Relaxed structures from a DFT study of C2H4 adsorbed on Ir(111) precovered with 3.9 I per nm²

They can include metastable forms and reference structures, such as a clean host or a free molecule. Learned potentials proposed many of the starting structures, and made any amorphous part.

A slab (C2H4I4Ir96), relaxed in rev-vdW-DF2 with the first 64 atoms held:
106
Lattice="10.9144 0 0 -5.4572 9.4522 0 0 0 27.5" pbc="T T F"
Ir 1.364 0.788 6
Ir 4.093 0.788 6
Ir 6.822 0.788 6
Ir 9.55 0.788 6
Ir 0 3.151 6
Ir 2.729 3.151 6
Ir 5.457 3.151 6
Ir 8.186 3.151 6
Ir -1.364 5.514 6
Ir 1.364 5.514 6
Ir 4.093 5.514 6
Ir 6.822 5.514 6
Ir -2.729 7.877 6
Ir 0 7.877 6
Ir 2.729 7.877 6
Ir 5.457 7.877 6
Ir 0 0 8.228
Ir 2.729 0 8.228
Ir 5.457 0 8.228
Ir 8.186 0 8.228
Ir -1.364 2.363 8.228
Ir 1.364 2.363 8.228
Ir 4.093 2.363 8.228
Ir 6.822 2.363 8.228
Ir -2.729 4.726 8.228
Ir 0 4.726 8.228
Ir 2.729 4.726 8.228
Ir 5.457 4.726 8.228
Ir -4.093 7.089 8.228
Ir -1.364 7.089 8.228
Ir 1.364 7.089 8.228
Ir 4.093 7.089 8.228
Ir 0 1.575 10.456
Ir 2.729 1.575 10.456
Ir 5.457 1.575 10.456
Ir 8.186 1.575 10.456
Ir -1.364 3.938 10.456
Ir 1.364 3.938 10.456
Ir 4.093 3.938 10.456
Ir 6.822 3.938 10.456
Ir -2.729 6.301 10.456
Ir 0 6.301 10.456
Ir 2.729 6.301 10.456
Ir 5.457 6.301 10.456
Ir -4.093 8.665 10.456
Ir -1.364 8.665 10.456
Ir 1.364 8.665 10.456
Ir 4.093 8.665 10.456
Ir 1.364 0.788 12.684
Ir 4.093 0.788 12.684
Ir 6.822 0.788 12.684
Ir 9.55 0.788 12.684
Ir 0 3.151 12.684
Ir 2.729 3.151 12.684
Ir 5.457 3.151 12.684
Ir 8.186 3.151 12.684
Ir -1.364 5.514 12.684
Ir 1.364 5.514 12.684
Ir 4.093 5.514 12.684
Ir 6.822 5.514 12.684
Ir -2.729 7.877 12.684
Ir 0 7.877 12.684
Ir 2.729 7.877 12.684
Ir 5.457 7.877 12.684
Ir 2.745 0.008 14.922
Ir 8.191 0.006 14.909
Ir -1.366 2.365 14.882
Ir 1.365 2.355 14.897
Ir 4.103 2.362 14.887
Ir 6.833 2.374 14.912
Ir 0.011 4.722 14.938
Ir 2.738 4.739 14.912
Ir 5.461 4.719 14.925
Ir 8.186 4.723 14.921
Ir -1.365 7.083 14.881
Ir 1.368 7.088 14.902
Ir 4.108 7.08 14.908
Ir 6.827 7.069 14.903
Ir 0.017 9.444 14.925
Ir 5.451 9.445 14.919
Ir 0.019 1.544 17.094
Ir 2.743 1.527 17.101
Ir 5.475 1.573 17.065
Ir 8.173 1.588 17.096
Ir -1.353 3.932 17.093
Ir 4.12 3.931 17.07
Ir 1.356 3.952 17.084
Ir -2.716 6.31 17.075
Ir 0.016 6.289 17.097
Ir 2.744 6.279 17.082
Ir -4.09 8.661 17.062
Ir -1.353 8.684 17.113
Ir 1.349 8.697 17.088
Ir 4.15 8.655 17.089
Ir 6.812 3.949 17.188
Ir 5.497 6.281 17.18
C 6.541 4.476 19.246
C 5.778 5.767 19.241
I 2.754 3.131 19.338
I 2.721 7.885 19.327
I -1.321 2.349 19.367
I -1.368 7.101 19.37
H 6.002 3.635 19.704
H 7.547 4.566 19.679
H 4.771 5.681 19.673
H 6.318 6.61 19.695

A slab (C2H4I4Ir96), relaxed in rev-vdW-DF2 with the first 64 atoms held:
106
Lattice="10.9144 0 0 -5.4572 9.4522 0 0 0 27.5" pbc="T T F"
Ir 1.364 0.788 6
Ir 4.093 0.788 6
Ir 6.822 0.788 6
Ir 9.55 0.788 6
Ir 0 3.151 6
Ir 2.729 3.151 6
Ir 5.457 3.151 6
Ir 8.186 3.151 6
Ir -1.364 5.514 6
Ir 1.364 5.514 6
Ir 4.093 5.514 6
Ir 6.822 5.514 6
Ir -2.729 7.877 6
Ir 0 7.877 6
Ir 2.729 7.877 6
Ir 5.457 7.877 6
Ir 0 0 8.228
Ir 2.729 0 8.228
Ir 5.457 0 8.228
Ir 8.186 0 8.228
Ir -1.364 2.363 8.228
Ir 1.364 2.363 8.228
Ir 4.093 2.363 8.228
Ir 6.822 2.363 8.228
Ir -2.729 4.726 8.228
Ir 0 4.726 8.228
Ir 2.729 4.726 8.228
Ir 5.457 4.726 8.228
Ir -4.093 7.089 8.228
Ir -1.364 7.089 8.228
Ir 1.364 7.089 8.228
Ir 4.093 7.089 8.228
Ir 0 1.575 10.456
Ir 2.729 1.575 10.456
Ir 5.457 1.575 10.456
Ir 8.186 1.575 10.456
Ir -1.364 3.938 10.456
Ir 1.364 3.938 10.456
Ir 4.093 3.938 10.456
Ir 6.822 3.938 10.456
Ir -2.729 6.301 10.456
Ir 0 6.301 10.456
Ir 2.729 6.301 10.456
Ir 5.457 6.301 10.456
Ir -4.093 8.665 10.456
Ir -1.364 8.665 10.456
Ir 1.364 8.665 10.456
Ir 4.093 8.665 10.456
Ir 1.364 0.788 12.684
Ir 4.093 0.788 12.684
Ir 6.822 0.788 12.684
Ir 9.55 0.788 12.684
Ir 0 3.151 12.684
Ir 2.729 3.151 12.684
Ir 5.457 3.151 12.684
Ir 8.186 3.151 12.684
Ir -1.364 5.514 12.684
Ir 1.364 5.514 12.684
Ir 4.093 5.514 12.684
Ir 6.822 5.514 12.684
Ir -2.729 7.877 12.684
Ir 0 7.877 12.684
Ir 2.729 7.877 12.684
Ir 5.457 7.877 12.684
Ir 5.455 0.003 14.886
Ir 8.183 0 14.923
Ir -1.345 2.351 14.909
Ir 1.381 2.376 14.916
Ir 4.094 2.363 14.94
Ir 6.817 2.357 14.9
Ir 0.001 4.721 14.909
Ir 2.751 4.723 14.906
Ir 5.47 4.716 14.926
Ir 8.185 4.725 14.88
Ir -1.355 7.092 14.921
Ir 1.375 7.089 14.902
Ir 4.095 7.064 14.922
Ir 6.813 7.093 14.922
Ir -5.449 9.44 14.885
Ir -2.721 9.445 14.912
Ir 8.219 1.527 17.086
Ir -0.008 1.567 17.078
Ir 2.756 1.6 17.095
Ir 5.461 1.576 17.09
Ir -1.338 3.95 17.075
Ir 1.384 3.92 17.089
Ir 6.834 3.947 17.065
Ir -2.733 6.304 17.061
Ir -0.044 6.305 17.082
Ir 2.752 6.323 17.088
Ir -4.098 8.608 17.104
Ir -1.361 8.639 17.099
Ir 4.101 8.642 17.071
Ir 1.397 8.668 17.099
Ir 4.132 3.945 17.188
Ir 5.459 6.288 17.2
C 4.563 4.364 19.243
I 1.319 0.786 19.341
I 8.27 3.166 19.341
I 1.22 5.538 19.343
C 5.178 5.733 19.258
I 5.451 0.013 19.373
H 5.233 3.575 19.607
H 6.179 5.775 19.712
H 4.527 6.505 19.693
H 3.601 4.291 19.77

A slab (C2H4I4Ir96), relaxed in rev-vdW-DF2 with the first 64 atoms held:
106
Lattice="10.9144 0 0 -5.4572 9.4522 0 0 0 27.5" pbc="T T F"
Ir 1.364 0.788 6
Ir 4.093 0.788 6
Ir 6.822 0.788 6
Ir 9.55 0.788 6
Ir 0 3.151 6
Ir 2.729 3.151 6
Ir 5.457 3.151 6
Ir 8.186 3.151 6
Ir -1.364 5.514 6
Ir 1.364 5.514 6
Ir 4.093 5.514 6
Ir 6.822 5.514 6
Ir -2.729 7.877 6
Ir 0 7.877 6
Ir 2.729 7.877 6
Ir 5.457 7.877 6
Ir 0 0 8.228
Ir 2.729 0 8.228
Ir 5.457 0 8.228
Ir 8.186 0 8.228
Ir -1.364 2.363 8.228
Ir 1.364 2.363 8.228
Ir 4.093 2.363 8.228
Ir 6.822 2.363 8.228
Ir -2.729 4.726 8.228
Ir 0 4.726 8.228
Ir 2.729 4.726 8.228
Ir 5.457 4.726 8.228
Ir -4.093 7.089 8.228
Ir -1.364 7.089 8.228
Ir 1.364 7.089 8.228
Ir 4.093 7.089 8.228
Ir 0 1.575 10.456
Ir 2.729 1.575 10.456
Ir 5.457 1.575 10.456
Ir 8.186 1.575 10.456
Ir -1.364 3.938 10.456
Ir 1.364 3.938 10.456
Ir 4.093 3.938 10.456
Ir 6.822 3.938 10.456
Ir -2.729 6.301 10.456
Ir 0 6.301 10.456
Ir 2.729 6.301 10.456
Ir 5.457 6.301 10.456
Ir -4.093 8.665 10.456
Ir -1.364 8.665 10.456
Ir 1.364 8.665 10.456
Ir 4.093 8.665 10.456
Ir 1.364 0.788 12.684
Ir 4.093 0.788 12.684
Ir 6.822 0.788 12.684
Ir 9.55 0.788 12.684
Ir 0 3.151 12.684
Ir 2.729 3.151 12.684
Ir 5.457 3.151 12.684
Ir 8.186 3.151 12.684
Ir -1.364 5.514 12.684
Ir 1.364 5.514 12.684
Ir 4.093 5.514 12.684
Ir 6.822 5.514 12.684
Ir -2.729 7.877 12.684
Ir 0 7.877 12.684
Ir 2.729 7.877 12.684
Ir 5.457 7.877 12.684
Ir 2.728 0 14.883
Ir 5.459 0 14.907
Ir 8.207 0.003 14.898
Ir 1.364 2.344 14.918
Ir -1.353 2.356 14.925
Ir 4.088 2.367 14.935
Ir 6.822 2.361 14.881
Ir 0.005 4.716 14.883
Ir 2.733 4.722 14.893
Ir 5.457 4.729 14.902
Ir 8.186 4.718 14.903
Ir -1.358 7.094 14.899
Ir 1.377 7.071 14.93
Ir 4.103 7.105 14.913
Ir -5.449 9.446 14.922
Ir 6.823 7.08 14.953
Ir 2.717 1.584 17.106
Ir 5.462 1.56 17.087
Ir 8.177 1.569 17.066
Ir -1.337 3.91 17.075
Ir 1.367 3.919 17.064
Ir 4.075 3.912 17.082
Ir 6.826 3.94 17.082
Ir -2.742 6.296 17.089
Ir 0.046 6.309 17.096
Ir 2.707 6.327 17.104
Ir 5.486 6.319 17.102
Ir 1.385 8.647 17.058
Ir -4.073 8.651 17.098
Ir -1.321 8.659 17.087
Ir -0.016 1.576 17.195
Ir 4.102 8.696 17.183
C -0.456 1.153 19.243
C 4.386 9.236 19.243
I -1.311 5.478 19.34
I 4.05 5.48 19.336
I 6.761 2.334 19.372
I -2.56 9.415 19.372
H 9.789 1.94 19.612
H 5.042 8.465 19.671
H 3.386 9.191 19.702
H 0.506 1.219 19.77
